Relaxed surfaces of Rb2Cu2ThS4 (C2/m)

Miller indices refer to the conventional cell with roughly a = 14.7 Å, b = 4.1 Å, c = 7.9 Å, beta = 109.5°. A slab's termination, or an adsorbate's site, needn't be the most stable one. Unless it was free, the lattice is the bulk crystal's, which may come from another functional.

A (001) slab (4 Cu, 4 Rb, 8 S and 2 Th atoms), relaxed in r2SCAN:
18
Lattice="4.0509 0 0 -2.0254 7.3317 0 0 0 29.7527" pbc="T T F"
Rb 0 3.191 8.218
S 2.025 0.966 9.452
S 2.025 4.761 10.063
Cu 2.025 2.621 11.126
Th 2.025 7.309 11.126
Cu 0 4.632 11.369
S 0 2.465 12.4
S 0 6.408 12.863
Rb 2.025 4.164 14.414
Rb 0 0.546 15.339
S 0 5.634 16.889
S 2.025 2.245 17.352
Cu 2.025 0.079 18.384
Cu 0 2.089 18.626
Th 2.025 4.733 18.627
S 2.025 7.28 19.69
S 0 3.744 20.3
Rb 2.025 1.519 21.534

A (20-1) slab (6 Cu, 6 Rb, 12 S and 3 Th atoms), relaxed in r2SCAN:
27
Lattice="4.0509 0 0 2.0254 8.7736 0 0 0 32.8987" pbc="T T F"
Rb 2.025 5.142 8.363
Cu 2.025 1.52 8.451
S 4.051 7.966 8.558
S 4.051 2.498 8.802
Th 4.051 0.015 10.288
S 2.025 6.424 11.729
S 2.025 0.929 12.006
Rb 4.051 3.827 12.024
Cu 4.051 7.432 12.587
Cu 2.025 6.183 14.127
Rb 4.051 1.019 14.686
S 2.025 3.916 14.74
S 4.051 7.188 14.963
Th 4.051 4.838 16.449
S 4.051 2.487 17.936
S 2.025 5.76 18.159
Rb 4.051 8.656 18.212
Cu 2.025 3.492 18.772
Cu 4.051 2.244 20.312
Rb 4.051 5.848 20.875
S 2.025 8.746 20.892
S 2.025 3.252 21.17
Th 2.025 0.886 22.611
S 4.051 7.177 24.097
S 4.051 1.709 24.34
Cu 2.025 8.155 24.448
Rb 2.025 4.533 24.536

A (10-1) slab (12 Cu, 12 Rb, 24 S and 6 Th atoms), relaxed in r2SCAN:
54
Lattice="8.1018 0 0 0 14.1349 0 0 0 27.4623" pbc="T T F"
Rb 4.054 4.855 7.711
S 0.003 7.98 8
S 4.054 7.996 7.983
Cu 0.003 10.086 8.903
Cu 4.054 10.096 8.921
Rb 0.003 2.865 9.449
S 2.03 10.808 9.65
S 6.077 10.808 9.65
Th 2.014 7.915 9.851
Th 6.093 7.915 9.851
S 2.038 5.141 10.188
S 6.069 5.141 10.188
Rb 4.054 13.237 10.481
Rb 0.003 13.066 10.689
Cu 0.003 5.722 11.371
Cu 4.054 5.672 11.362
S 2.019 1.54 11.722
S 6.088 1.54 11.722
S 0.003 7.995 11.83
S 4.054 7.976 11.813
Cu 2.076 3.844 12.192
Cu 6.031 3.844 12.192
Rb 2.044 10.521 13.141
Rb 6.063 10.521 13.141
S 0.003 4.393 13.351
S 4.054 4.391 13.414
Th 0.003 1.641 13.694
Th 4.054 1.641 13.694
S 0.003 13.024 14.036
S 4.054 13.027 13.974
Rb 2.044 6.896 14.247
Rb 6.063 6.896 14.247
Cu 2.076 13.574 15.196
Cu 6.031 13.574 15.196
S 0.003 9.422 15.558
S 4.054 9.441 15.574
S 2.019 1.742 15.665
S 6.088 1.742 15.665
Cu 0.003 11.695 16.017
Cu 4.054 11.745 16.025
Rb 0.003 4.351 16.698
Rb 4.054 4.18 16.907
S 2.038 12.277 17.199
S 6.069 12.277 17.199
Th 2.014 9.502 17.537
Th 6.093 9.502 17.537
S 2.03 6.609 17.738
S 6.077 6.609 17.738
Rb 0.003 0.417 17.938
Cu 0.003 7.331 18.484
Cu 4.054 7.322 18.467
S 0.003 9.438 19.387
S 4.054 9.421 19.405
Rb 4.054 12.562 19.677

A (11-2) slab (8 Cu, 8 Rb, 16 S and 4 Th atoms), relaxed in r2SCAN:
36
Lattice="7.6064 0 0 2.9219 10.2645 0 0 0 25.9919" pbc="T T F"
S 2.382 1.319 8.473
Cu 5.977 9.424 8.614
Rb 3.472 4.332 8.705
S 4.34 7.88 8.688
S 6.181 2.378 8.82
Rb 6.985 5.896 8.793
Th 2.961 10.214 8.847
S 8.127 8.947 9.12
Cu 4.527 0.972 9.643
Cu 2.026 1.772 10.781
S 1.343 4.036 11.225
S 0.362 0.294 11.532
Rb 2.413 7.141 11.531
Th 6.511 2.726 11.561
S 5.066 5.117 11.642
Rb 5.998 8.515 11.728
S 4.091 1.406 11.954
Cu 3.397 3.652 12.428
Cu 8.579 4.464 13.564
S 7.886 6.709 14.037
Rb 8.9 9.865 14.264
S 6.91 2.998 14.35
Th 5.466 5.389 14.43
Rb 1.958 0.975 14.461
S 4.008 7.822 14.46
S 3.028 4.079 14.766
Cu 2.345 6.343 15.211
Cu 7.449 7.143 16.349
S 6.771 9.433 16.872
Th 4.331 8.166 17.144
Rb 4.992 2.219 17.199
S 5.796 5.737 17.171
S 7.637 0.235 17.304
Rb 8.505 3.784 17.287
Cu 8.922 8.956 17.378
S 1.988 6.796 17.519
